Relaxed structures from a DFT study of Ta on Zr's site in free-standing monolayer 1T-ZrS2

They can include metastable forms and reference structures, such as a clean host or a free molecule. Learned potentials proposed many of the starting structures, and made any amorphous part.

A slab (S72TaZr35, charge +2, net moment 1 μB), relaxed in r2SCAN+rVV10:
108
Lattice="22.0701 0 0 -11.035 19.1132 0 0 0 19" pbc="T T F"
S -3.686 10.614 8.05
S 0 10.613 8.04
S 3.685 10.614 8.05
S -1.844 13.807 8.04
S 1.844 13.807 8.04
S 0 16.998 8.049
S 1.743 1.007 8.084
S 20.325 1.007 8.085
S 5.49 1.061 8.063
S 9.188 1.067 8.067
S 12.881 1.067 8.067
S 16.579 1.061 8.064
S -0.001 4.219 8.061
S 3.663 4.225 8.065
S 7.349 4.243 8.078
S 11.034 4.248 8.081
S 14.72 4.243 8.078
S 18.406 4.224 8.066
S -1.842 7.419 8.052
S 1.84 7.419 8.052
S 5.518 7.425 8.067
S 9.196 7.433 8.081
S 12.873 7.432 8.081
S 16.551 7.424 8.067
S 7.364 10.622 8.067
S 11.034 10.627 8.079
S 14.704 10.622 8.067
S -5.532 13.808 8.051
S 5.531 13.808 8.05
S 9.209 13.828 8.065
S 12.86 13.829 8.066
S -7.383 17.002 8.059
S -3.689 16.999 8.05
S 3.688 17 8.05
S 7.382 17.002 8.059
S 11.035 17.102 8.083
Zr 3.689 0.002 9.498
Zr 7.361 0.001 9.502
Zr 11.035 0.001 9.5
Zr 14.708 0 9.502
Zr 18.379 0.001 9.499
Zr -1.842 3.191 9.506
Zr 1.839 3.19 9.504
Zr 5.517 3.188 9.517
Zr 9.196 3.187 9.519
Zr 12.873 3.187 9.519
Zr 16.551 3.188 9.518
Zr -3.679 6.373 9.5
Zr 0 6.372 9.486
Zr 3.679 6.373 9.5
Zr 7.357 6.371 9.519
Zr 11.035 6.371 9.525
Zr 14.712 6.372 9.518
Zr -5.517 9.556 9.5
Zr -1.839 9.557 9.482
Zr 1.838 9.557 9.482
Zr 5.516 9.555 9.501
Zr 9.196 9.555 9.519
Zr 12.873 9.556 9.519
Zr -7.354 12.738 9.5
Zr -3.678 12.742 9.481
Zr -0.001 12.741 9.474
Zr 3.676 12.742 9.481
Zr 7.353 12.736 9.499
Zr 11.034 12.74 9.52
Zr -9.188 15.917 9.505
Zr -5.515 15.928 9.481
Zr -1.839 15.926 9.481
Zr 1.837 15.926 9.481
Zr 5.513 15.927 9.481
Zr 9.185 15.917 9.504
Ta 11.034 19.102 9.497
S 0 2.013 10.918
S 3.655 2.107 10.942
S 7.346 2.115 10.949
S 14.723 2.115 10.95
S 18.415 2.108 10.943
S -1.828 5.287 10.939
S 1.826 5.287 10.938
S 5.503 5.305 10.95
S 16.565 5.305 10.95
S -3.671 8.491 10.934
S 0 8.488 10.923
S 3.67 8.491 10.934
S -5.517 11.69 10.934
S -1.839 11.681 10.919
S 1.838 11.681 10.919
S 5.517 11.69 10.933
S -7.37 14.889 10.938
S -3.686 14.87 10.922
S 0 14.865 10.918
S 3.685 14.87 10.921
S 7.369 14.889 10.937
S 11.034 14.894 10.943
S -1.847 18.046 10.933
S 1.846 18.046 10.933
S -9.293 18.108 10.918
S -5.545 18.052 10.936
S 5.543 18.052 10.936
S 9.293 18.107 10.918
S 11.035 2.115 10.95
S 9.191 5.307 10.96
S 12.878 5.307 10.96
S 7.349 8.499 10.951
S 11.034 8.5 10.96
S 14.72 8.498 10.951
S 9.192 11.694 10.95
S 12.877 11.693 10.95

A slab (S72TaZr35, charge +1), relaxed in r2SCAN+rVV10:
108
Lattice="22.0701 0 0 -11.035 19.1132 0 0 0 19" pbc="T T F"
S 0 10.614 8.049
S -1.843 13.806 8.048
S 1.842 13.806 8.045
S 5.529 13.808 8.05
S 3.687 16.998 8.05
S 1.746 1.008 8.089
S 20.327 1.008 8.085
S 5.49 1.061 8.07
S 9.187 1.065 8.069
S 12.88 1.065 8.064
S 16.58 1.061 8.06
S 0.002 4.221 8.065
S 3.663 4.224 8.071
S 7.348 4.242 8.079
S 11.034 4.247 8.076
S 14.721 4.243 8.073
S 18.408 4.226 8.064
S -1.84 7.421 8.056
S 1.841 7.42 8.058
S 5.516 7.424 8.068
S 9.195 7.432 8.076
S 12.874 7.433 8.074
S 16.555 7.426 8.065
S -3.683 10.616 8.055
S 3.683 10.614 8.054
S 7.363 10.622 8.064
S 11.035 10.628 8.073
S 14.708 10.624 8.065
S -5.529 13.809 8.055
S 9.209 13.829 8.062
S 12.863 13.83 8.064
S -7.38 17.004 8.064
S -3.688 16.999 8.057
S -0.001 16.996 8.054
S 7.382 17.002 8.057
S 11.037 17.1 8.084
Zr 3.692 0 9.507
Zr 7.363 0.001 9.506
Zr 11.036 0 9.501
Zr 14.709 0.001 9.497
Zr 18.382 0 9.497
Zr -1.842 3.193 9.505
Zr 1.841 3.195 9.511
Zr 5.518 3.187 9.522
Zr 9.196 3.188 9.517
Zr 12.874 3.187 9.512
Zr 16.551 3.188 9.512
Zr -3.68 6.374 9.5
Zr 0 6.374 9.488
Zr 3.682 6.374 9.504
Zr 7.359 6.371 9.516
Zr 11.036 6.371 9.516
Zr 14.712 6.371 9.511
Zr -5.517 9.556 9.5
Zr -1.839 9.558 9.489
Zr 1.838 9.558 9.489
Zr 5.517 9.556 9.501
Zr 9.197 9.555 9.512
Zr 12.873 9.556 9.512
Zr -7.354 12.737 9.5
Zr -3.676 12.742 9.488
Zr 0 12.742 9.483
Zr 3.676 12.742 9.484
Zr 7.354 12.737 9.494
Zr 11.034 12.74 9.515
Zr -9.188 15.915 9.504
Zr -5.514 15.927 9.485
Zr -1.838 15.926 9.488
Zr 1.838 15.926 9.484
Zr 5.514 15.927 9.477
Zr 9.186 15.918 9.503
Ta -11.031 19.107 9.494
S -0.001 2.012 10.917
S 3.656 2.109 10.947
S 11.037 2.118 10.947
S 14.724 2.116 10.943
S 18.413 2.109 10.939
S -1.828 5.286 10.939
S 1.827 5.287 10.943
S 16.563 5.304 10.945
S -3.673 8.49 10.935
S 0 8.487 10.928
S 3.673 8.491 10.937
S 7.352 8.499 10.947
S 14.718 8.498 10.945
S -5.519 11.688 10.935
S -1.839 11.681 10.926
S 1.84 11.682 10.924
S 5.519 11.69 10.932
S 9.193 11.693 10.944
S 12.876 11.692 10.945
S -7.371 14.888 10.939
S -3.686 14.87 10.927
S 0.001 14.866 10.924
S 3.687 14.871 10.921
S 7.369 14.888 10.934
S 11.035 14.892 10.94
S -1.845 18.048 10.937
S 1.848 18.048 10.932
S -9.294 18.106 10.918
S -5.544 18.051 10.941
S 5.544 18.052 10.932
S 9.291 18.106 10.914
S 7.349 2.116 10.951
S 5.506 5.307 10.951
S 9.194 5.308 10.955
S 12.878 5.307 10.951
S 11.035 8.499 10.952

A slab (S72TaZr35, net moment 1 μB), relaxed in r2SCAN+rVV10:
108
Lattice="22.0701 0 0 -11.035 19.1132 0 0 0 19" pbc="T T F"
S 0 4.225 8.046
S -7.376 17.001 8.049
S 7.375 17.001 8.044
S 1.751 1.01 8.077
S 20.32 1.008 8.071
S 5.493 1.059 8.066
S 9.188 1.064 8.069
S 12.88 1.064 8.068
S 16.576 1.06 8.062
S 3.663 4.227 8.064
S 7.348 4.242 8.075
S 11.035 4.248 8.077
S 14.722 4.242 8.073
S 18.405 4.228 8.063
S -1.839 7.422 8.06
S 1.839 7.421 8.06
S 5.515 7.426 8.068
S 9.196 7.433 8.076
S 12.874 7.433 8.076
S 16.554 7.427 8.068
S -3.682 10.617 8.061
S -0.001 10.615 8.057
S 3.682 10.616 8.059
S 7.362 10.623 8.067
S 11.035 10.629 8.073
S 14.708 10.624 8.068
S -5.527 13.811 8.062
S -1.843 13.806 8.058
S 1.842 13.806 8.056
S 5.527 13.81 8.059
S 9.206 13.825 8.061
S 12.865 13.827 8.063
S -3.689 16.995 8.062
S 0 16.994 8.06
S 3.688 16.995 8.059
S 11.035 17.094 8.072
Ta 0.001 0 9.503
Zr 3.664 -0.001 9.502
Zr 7.35 0 9.505
Zr 11.035 0 9.505
Zr 14.721 0.001 9.502
Zr 18.408 0.001 9.497
Zr -1.829 3.166 9.497
Zr 1.831 3.173 9.5
Zr 5.503 3.178 9.513
Zr 9.192 3.185 9.513
Zr 12.878 3.185 9.513
Zr 16.567 3.179 9.51
Zr -3.672 6.361 9.503
Zr -0.002 6.355 9.496
Zr 3.674 6.365 9.503
Zr 7.354 6.369 9.512
Zr 11.036 6.372 9.516
Zr 14.718 6.37 9.51
Zr -5.517 9.556 9.506
Zr -1.841 9.552 9.5
Zr 1.837 9.553 9.496
Zr 5.517 9.557 9.504
Zr 9.197 9.56 9.512
Zr 12.875 9.562 9.51
Zr -3.683 12.744 9.5
Zr -0.001 12.742 9.495
Zr 3.681 12.745 9.496
Zr 7.361 12.748 9.501
Zr -7.362 12.752 9.504
Zr 11.036 12.758 9.511
Zr -9.206 15.945 9.5
Zr -5.532 15.934 9.498
Zr -1.843 15.929 9.497
Zr 1.842 15.929 9.497
Zr 5.531 15.936 9.493
Zr 9.204 15.94 9.494
S 0.001 2.021 10.928
S 7.346 2.118 10.948
S 11.035 2.12 10.95
S 14.725 2.117 10.946
S -1.83 5.284 10.94
S 1.829 5.285 10.94
S 5.507 5.304 10.947
S 16.563 5.303 10.947
S -3.673 8.489 10.941
S 0.001 8.483 10.935
S 3.674 8.489 10.94
S 7.353 8.497 10.949
S 14.716 8.496 10.95
S -5.521 11.688 10.941
S -1.839 11.68 10.935
S 1.84 11.68 10.933
S 5.521 11.688 10.939
S 9.196 11.693 10.946
S 12.874 11.693 10.947
S -7.374 14.887 10.942
S -3.688 14.872 10.936
S 0.001 14.867 10.934
S 3.689 14.872 10.933
S 7.375 14.888 10.937
S -9.284 18.104 10.929
S -5.544 18.055 10.943
S -1.846 18.05 10.941
S 1.848 18.05 10.94
S 5.544 18.056 10.938
S 9.284 18.102 10.922
S 3.657 2.112 10.956
S 18.414 2.111 10.953
S 9.192 5.308 10.953
S 12.879 5.307 10.953
S 11.035 8.5 10.952
S 11.034 14.892 10.953

A slab (S72TaZr35, charge +1), relaxed in HSE06:
108
Lattice="22.0655 0 0 -11.0328 19.1093 0 0 0 19" pbc="T T F"
S 0 10.611 8.048
S -1.843 13.804 8.047
S 1.843 13.805 8.048
S 1.746 1.009 8.093
S 20.319 1.009 8.093
S 5.488 1.061 8.073
S 9.186 1.067 8.074
S 12.88 1.067 8.076
S 16.577 1.061 8.074
S 0.002 4.217 8.074
S 3.66 4.222 8.078
S 7.347 4.243 8.087
S 11.033 4.248 8.09
S 14.717 4.243 8.088
S 18.405 4.223 8.077
S -1.842 7.417 8.06
S 1.841 7.417 8.06
S 5.516 7.423 8.075
S 9.195 7.432 8.089
S 12.871 7.432 8.09
S 16.548 7.423 8.076
S -3.685 10.612 8.057
S 3.685 10.613 8.058
S 7.364 10.621 8.075
S 11.033 10.626 8.089
S 14.701 10.621 8.076
S -5.531 13.805 8.057
S 5.53 13.806 8.06
S 9.207 13.829 8.078
S 12.857 13.828 8.075
S -7.381 17.001 8.07
S -3.687 16.997 8.057
S 0.001 16.995 8.057
S 3.688 16.997 8.06
S 7.381 16.998 8.073
S 11.031 17.093 8.091
Zr 3.693 0 9.506
Zr 7.363 0.002 9.501
Zr 11.034 0.001 9.5
Zr 14.705 0.002 9.503
Zr 18.377 0.001 9.505
Zr -1.841 3.193 9.513
Zr 1.839 3.197 9.517
Zr 5.516 3.187 9.519
Zr 9.194 3.188 9.518
Zr 12.871 3.187 9.52
Zr 16.548 3.187 9.519
Zr -3.68 6.372 9.501
Zr -0.001 6.373 9.484
Zr 3.681 6.374 9.5
Zr 7.357 6.369 9.518
Zr 11.033 6.37 9.524
Zr 14.709 6.37 9.52
Zr -5.516 9.553 9.501
Zr -1.838 9.556 9.482
Zr 1.837 9.556 9.481
Zr 5.515 9.554 9.501
Zr 9.195 9.553 9.52
Zr 12.87 9.554 9.521
Zr -7.352 12.733 9.501
Zr -3.675 12.74 9.48
Zr 0 12.739 9.475
Zr 3.675 12.74 9.482
Zr 7.351 12.733 9.5
Zr 11.031 12.737 9.522
Zr -9.184 15.91 9.509
Zr -5.512 15.924 9.478
Zr -1.838 15.923 9.48
Zr 1.837 15.923 9.482
Zr 5.511 15.925 9.483
Zr 9.18 15.914 9.518
Ta -11.026 19.098 9.486
S 0 2.011 10.914
S 3.657 2.108 10.939
S 7.345 2.114 10.942
S 11.032 2.115 10.943
S 14.72 2.115 10.943
S 18.41 2.109 10.939
S -1.826 5.289 10.933
S 1.826 5.29 10.935
S 5.503 5.305 10.942
S 16.562 5.304 10.943
S -3.67 8.49 10.926
S 0 8.487 10.915
S 3.669 8.49 10.926
S 7.347 8.497 10.943
S 14.718 8.498 10.944
S -5.515 11.688 10.926
S -1.838 11.679 10.91
S 1.837 11.679 10.911
S 5.515 11.687 10.926
S 9.19 11.692 10.944
S 12.876 11.692 10.943
S -7.365 14.887 10.931
S -3.684 14.867 10.912
S -0.001 14.862 10.911
S 3.683 14.867 10.915
S 7.364 14.884 10.935
S 11.035 14.89 10.94
S -5.542 18.046 10.93
S -1.847 18.042 10.925
S 1.845 18.043 10.926
S 5.541 18.047 10.931
S -9.292 18.105 10.914
S 9.291 18.106 10.914
S 9.189 5.306 10.952
S 12.875 5.306 10.953
S 11.032 8.498 10.953

A slab (S72TaZr35, net moment 1 μB), relaxed in HSE06:
108
Lattice="22.0655 0 0 -11.0328 19.1093 0 0 0 19" pbc="T T F"
S 1.757 1.016 8.076
S 20.305 1.015 8.068
S 5.49 1.059 8.073
S 9.186 1.062 8.072
S 12.877 1.062 8.07
S 16.574 1.058 8.066
S 0.002 4.225 8.054
S 3.663 4.227 8.073
S 7.345 4.241 8.078
S 11.032 4.245 8.076
S 14.718 4.241 8.073
S 18.404 4.227 8.067
S -1.838 7.421 8.065
S 1.839 7.42 8.066
S 5.513 7.425 8.072
S 9.193 7.432 8.076
S 12.871 7.432 8.074
S 16.553 7.426 8.069
S -3.68 10.615 8.065
S -0.001 10.613 8.063
S 3.68 10.614 8.066
S 7.359 10.621 8.071
S 11.032 10.627 8.076
S 14.706 10.623 8.071
S -5.526 13.808 8.066
S -1.843 13.803 8.063
S 1.841 13.803 8.062
S 5.525 13.806 8.064
S 9.204 13.823 8.07
S 12.861 13.825 8.071
S -7.375 16.998 8.056
S -3.689 16.991 8.066
S -0.001 16.989 8.065
S 3.686 16.991 8.063
S 7.375 16.995 8.052
S 11.03 17.078 8.072
Zr 3.65 -0.001 9.503
Zr 7.343 0 9.502
Zr 11.032 0 9.5
Zr 14.723 0.001 9.497
Zr 18.416 0.001 9.495
Zr -1.822 3.155 9.497
Zr 1.825 3.164 9.502
Zr 5.5 3.175 9.511
Zr 9.189 3.183 9.505
Zr 12.876 3.183 9.504
Zr 16.564 3.177 9.502
Zr -3.67 6.356 9.498
Zr -0.001 6.352 9.494
Zr 3.672 6.36 9.502
Zr 7.352 6.366 9.506
Zr 11.033 6.37 9.507
Zr 14.715 6.367 9.501
Zr -1.84 9.549 9.496
Zr -5.516 9.554 9.499
Zr 1.837 9.55 9.495
Zr 5.516 9.554 9.501
Zr 9.195 9.558 9.506
Zr 12.872 9.56 9.503
Zr -3.683 12.742 9.497
Zr -0.001 12.739 9.493
Zr 3.68 12.743 9.495
Zr 7.361 12.748 9.499
Zr -7.362 12.752 9.5
Zr 11.033 12.757 9.508
Zr -5.533 15.933 9.496
Zr -1.844 15.926 9.495
Zr 1.842 15.926 9.495
Zr 5.53 15.934 9.49
Zr 9.204 15.945 9.5
Zr -9.21 15.95 9.502
Ta -11.032 19.106 9.495
S 0.001 2.029 10.923
S 3.658 2.112 10.948
S 7.346 2.118 10.937
S 11.033 2.12 10.935
S 14.721 2.118 10.932
S 18.407 2.111 10.941
S -1.83 5.283 10.928
S 1.828 5.285 10.932
S 5.507 5.303 10.937
S 9.191 5.306 10.938
S 12.876 5.306 10.936
S 16.558 5.301 10.932
S -3.674 8.486 10.928
S 0 8.483 10.925
S 3.673 8.488 10.93
S 7.352 8.495 10.936
S 11.033 8.496 10.938
S 14.713 8.494 10.934
S -5.521 11.684 10.929
S -1.84 11.677 10.925
S 1.84 11.678 10.924
S 5.52 11.685 10.929
S 9.194 11.689 10.935
S 12.871 11.688 10.935
S -7.372 14.883 10.931
S -3.687 14.868 10.925
S 0 14.864 10.924
S 3.687 14.868 10.923
S 7.37 14.883 10.929
S 11.032 14.885 10.946
S -1.846 18.047 10.93
S 1.847 18.048 10.928
S -9.277 18.096 10.928
S -5.542 18.051 10.932
S 5.542 18.051 10.926
S 9.275 18.094 10.921

A slab (S72TaZr35, charge -1, net moment 2 μB), relaxed in r2SCAN+rVV10:
108
Lattice="22.0701 0 0 -11.035 19.1132 0 0 0 19" pbc="T T F"
S 16.577 1.058 8.045
S 0.008 4.227 8.038
S 18.408 4.229 8.045
S 7.379 16.993 8.039
S 1.751 1.015 8.061
S 20.31 1.016 8.052
S 5.49 1.062 8.069
S 9.186 1.061 8.063
S 12.88 1.062 8.059
S 3.662 4.229 8.058
S 7.346 4.245 8.067
S 11.034 4.248 8.064
S 14.724 4.242 8.058
S -1.837 7.425 8.05
S 1.84 7.424 8.056
S 5.516 7.427 8.063
S 9.196 7.434 8.071
S 12.874 7.434 8.064
S 16.555 7.429 8.058
S -3.682 10.622 8.058
S -0.004 10.617 8.053
S 3.682 10.617 8.055
S 7.362 10.624 8.063
S 11.033 10.631 8.068
S 14.709 10.629 8.063
S -5.531 13.817 8.063
S -1.848 13.81 8.061
S 1.839 13.809 8.054
S 5.526 13.809 8.057
S 9.204 13.828 8.06
S 12.86 13.829 8.07
S -7.386 17.007 8.057
S -3.696 16.995 8.063
S -0.003 16.992 8.059
S 3.688 16.992 8.051
S 11.031 17.089 8.06
Ta 0.001 -0.001 9.502
Zr 3.627 0.004 9.515
Zr 11.035 0.001 9.501
Zr 14.742 0.004 9.494
Zr -1.811 3.146 9.484
Zr 1.83 3.168 9.499
Zr 5.502 3.168 9.508
Zr 9.193 3.176 9.5
Zr 12.887 3.178 9.495
Zr 16.582 3.169 9.492
Zr 18.402 6.346 9.493
Zr -0.007 6.351 9.491
Zr 3.673 6.361 9.499
Zr 7.355 6.364 9.508
Zr 11.041 6.368 9.508
Zr 14.726 6.365 9.495
Zr -5.518 9.557 9.5
Zr -1.847 9.55 9.5
Zr 1.833 9.553 9.491
Zr 5.518 9.557 9.5
Zr 9.201 9.561 9.509
Zr 12.882 9.565 9.5
Zr -0.006 12.746 9.493
Zr 3.679 12.75 9.491
Zr -7.368 12.769 9.508
Zr -3.692 12.75 9.506
Zr 7.363 12.753 9.5
Zr 11.042 12.763 9.509
Zr -5.548 15.946 9.511
Zr -1.853 15.937 9.507
Zr 1.841 15.939 9.501
Zr 5.532 15.946 9.494
Zr 9.206 15.946 9.5
Zr 12.844 15.969 9.515
Zr -3.706 19.111 9.508
Zr 7.407 19.11 9.484
S 0.004 2.023 10.939
S 7.348 2.123 10.95
S 11.038 2.123 10.942
S 14.73 2.119 10.939
S 18.422 2.107 10.943
S -1.825 5.285 10.93
S 1.831 5.286 10.94
S 5.509 5.306 10.943
S 9.195 5.305 10.946
S 12.883 5.305 10.94
S 16.565 5.298 10.939
S -3.674 8.487 10.937
S 0.003 8.484 10.932
S 3.673 8.49 10.936
S 7.353 8.497 10.944
S 11.039 8.498 10.947
S 14.716 8.493 10.942
S -5.52 11.686 10.942
S -1.839 11.68 10.936
S 1.839 11.68 10.929
S 5.519 11.687 10.937
S 9.195 11.69 10.944
S -3.689 14.872 10.943
S 0.001 14.866 10.937
S 3.689 14.869 10.933
S 7.374 14.885 10.942
S -9.274 18.096 10.95
S -1.845 18.052 10.943
S 1.849 18.053 10.938
S 5.546 18.053 10.932
S 9.284 18.098 10.939
S 3.657 2.121 10.961
S 12.871 11.689 10.95
S -7.375 14.886 10.956
S 11.028 14.886 10.962
S -5.543 18.057 10.956

A slab (S72TaZr35, charge -1), relaxed in r2SCAN+rVV10:
108
Lattice="22.0701 0 0 -11.035 19.1132 0 0 0 19" pbc="T T F"
S 0 4.224 8.037
S 9.202 13.83 8.05
S 12.87 13.829 8.049
S -7.375 17.003 8.03
S 7.377 17.003 8.031
S 1.746 1.01 8.071
S 20.325 1.009 8.073
S 5.495 1.056 8.057
S 9.189 1.063 8.061
S 12.884 1.064 8.062
S 16.577 1.056 8.06
S 3.661 4.23 8.059
S 7.346 4.24 8.059
S 11.037 4.246 8.067
S 14.727 4.24 8.063
S 18.41 4.23 8.062
S -1.836 7.418 8.064
S 1.837 7.419 8.062
S 5.514 7.424 8.058
S 9.197 7.431 8.063
S 12.876 7.431 8.064
S 16.558 7.424 8.063
S -3.679 10.616 8.053
S 0.001 10.613 8.057
S 3.68 10.616 8.051
S 7.362 10.625 8.055
S 11.036 10.63 8.052
S 14.711 10.624 8.057
S -5.525 13.813 8.056
S -1.841 13.806 8.054
S 1.843 13.806 8.054
S 5.528 13.813 8.055
S -3.689 16.995 8.058
S 0.001 16.992 8.052
S 3.691 16.995 8.059
S 11.035 17.098 8.067
Ta -0.001 0 9.502
Zr 3.655 0 9.498
Zr 7.343 0 9.5
Zr 11.036 0 9.501
Zr 14.729 -0.001 9.501
Zr 18.414 -0.001 9.501
Zr -1.828 3.165 9.502
Zr 1.828 3.164 9.502
Zr 5.494 3.171 9.502
Zr 9.191 3.182 9.503
Zr 12.883 3.182 9.505
Zr 16.579 3.172 9.507
Zr 0.001 6.343 9.504
Zr -3.67 6.36 9.506
Zr 3.672 6.36 9.501
Zr 7.352 6.366 9.501
Zr 11.036 6.37 9.501
Zr 14.72 6.366 9.504
Zr -1.838 9.55 9.499
Zr 1.839 9.55 9.499
Zr -5.516 9.556 9.5
Zr 5.519 9.556 9.495
Zr 9.197 9.563 9.496
Zr 12.875 9.563 9.497
Zr -3.683 12.747 9.495
Zr 0.001 12.743 9.496
Zr 3.685 12.747 9.494
Zr -7.363 12.754 9.494
Zr 7.364 12.753 9.494
Zr 11.036 12.769 9.491
Zr -9.207 15.95 9.494
Zr -5.541 15.942 9.495
Zr -1.845 15.931 9.497
Zr 1.847 15.931 9.497
Zr 5.543 15.941 9.496
Zr 9.21 15.949 9.495
S 0.001 2.013 10.93
S 7.345 2.119 10.941
S 11.035 2.121 10.949
S 14.726 2.117 10.944
S -1.831 5.284 10.948
S 1.835 5.284 10.946
S 5.509 5.301 10.94
S 9.193 5.308 10.943
S 12.877 5.308 10.945
S 16.563 5.301 10.945
S -3.673 8.49 10.942
S 0.002 8.483 10.943
S 3.677 8.489 10.938
S 7.356 8.497 10.942
S 11.035 8.5 10.939
S 14.715 8.498 10.946
S -5.522 11.689 10.937
S -1.839 11.681 10.933
S 1.841 11.681 10.933
S 5.524 11.688 10.935
S 9.201 11.694 10.932
S 12.872 11.694 10.933
S -7.375 14.883 10.937
S -3.69 14.872 10.939
S 0.001 14.866 10.932
S 3.691 14.871 10.938
S 7.376 14.882 10.938
S -1.847 18.05 10.939
S 1.848 18.049 10.94
S -9.287 18.102 10.929
S -5.541 18.057 10.941
S 5.542 18.055 10.944
S 9.29 18.102 10.93
S 3.66 2.111 10.967
S 18.413 2.11 10.97
S 11.036 14.887 10.959

A slab (S72TaZr35, charge -1, net moment 2 μB), relaxed in HSE06:
108
Lattice="22.0655 0 0 -11.0328 19.1093 0 0 0 19" pbc="T T F"
S 16.575 1.049 8.042
S 20.288 1.026 8.004
S 0.021 4.236 8.042
S 18.413 4.231 8.043
S 7.376 16.973 8.04
S 1.763 1.042 8.06
S 5.483 1.058 8.086
S 9.182 1.057 8.075
S 12.877 1.055 8.063
S 3.668 4.236 8.066
S 7.349 4.244 8.073
S 11.034 4.244 8.066
S 14.722 4.24 8.052
S -1.83 7.428 8.059
S 1.84 7.427 8.065
S 5.517 7.428 8.07
S 9.194 7.431 8.075
S 12.875 7.432 8.066
S 16.558 7.43 8.063
S -3.68 10.625 8.07
S -0.007 10.618 8.065
S 3.679 10.615 8.063
S 7.359 10.618 8.069
S 11.032 10.623 8.073
S 14.709 10.629 8.075
S -5.531 13.825 8.085
S -1.852 13.809 8.077
S 1.834 13.806 8.065
S 5.522 13.802 8.064
S 9.199 13.815 8.065
S 12.858 13.832 8.086
S -7.397 17.011 8.088
S -3.706 16.988 8.085
S -0.009 16.984 8.07
S 3.685 16.981 8.058
S 11.011 17.063 8.06
Ta -0.001 -0.001 9.5
Zr 3.564 0.008 9.537
Zr 7.304 -0.002 9.512
Zr 11.033 0 9.499
Zr 14.761 0.002 9.487
Zr -1.776 3.091 9.464
Zr 1.831 3.174 9.498
Zr 5.502 3.162 9.5
Zr 9.194 3.171 9.494
Zr 12.892 3.171 9.484
Zr 16.596 3.158 9.457
Zr -3.654 6.326 9.488
Zr -0.013 6.347 9.5
Zr 3.675 6.365 9.498
Zr 7.357 6.36 9.509
Zr 11.044 6.364 9.5
Zr 14.732 6.359 9.485
Zr -1.851 9.548 9.505
Zr -5.517 9.556 9.5
Zr 1.83 9.552 9.489
Zr 5.516 9.555 9.499
Zr 9.203 9.558 9.509
Zr 12.884 9.562 9.494
Zr -0.011 12.746 9.498
Zr 3.676 12.75 9.489
Zr 7.358 12.745 9.498
Zr -7.379 12.785 9.511
Zr -3.7 12.751 9.515
Zr 11.046 12.763 9.499
Zr -1.86 15.939 9.515
Zr 1.839 15.939 9.504
Zr 5.53 15.948 9.498
Zr 9.2 15.936 9.498
Zr -5.564 15.952 9.542
Zr 12.807 16.019 9.537
Zr 7.468 19.101 9.462
S 0.022 2.047 10.938
S 7.348 2.129 10.941
S 11.041 2.126 10.929
S 14.738 2.122 10.914
S 18.43 2.098 10.912
S -1.825 5.277 10.913
S 1.835 5.295 10.932
S 5.511 5.308 10.933
S 9.199 5.304 10.933
S 12.885 5.301 10.922
S 16.564 5.285 10.915
S -3.676 8.48 10.924
S 0.001 8.486 10.926
S 3.674 8.492 10.928
S 7.353 8.495 10.935
S 11.039 8.492 10.933
S 14.712 8.485 10.929
S -5.525 11.679 10.936
S -1.842 11.678 10.933
S 1.838 11.678 10.923
S 5.516 11.682 10.928
S 9.192 11.683 10.933
S 12.863 11.682 10.94
S -3.689 14.87 10.947
S -0.001 14.866 10.932
S 3.684 14.865 10.925
S 7.365 14.874 10.932
S -1.844 18.055 10.936
S 1.851 18.053 10.923
S 5.55 18.051 10.912
S 9.271 18.067 10.938
S 3.658 2.137 10.957
S -7.379 14.878 10.958
S 11.011 14.874 10.957
S -9.255 18.083 10.996
S -5.541 18.062 10.958
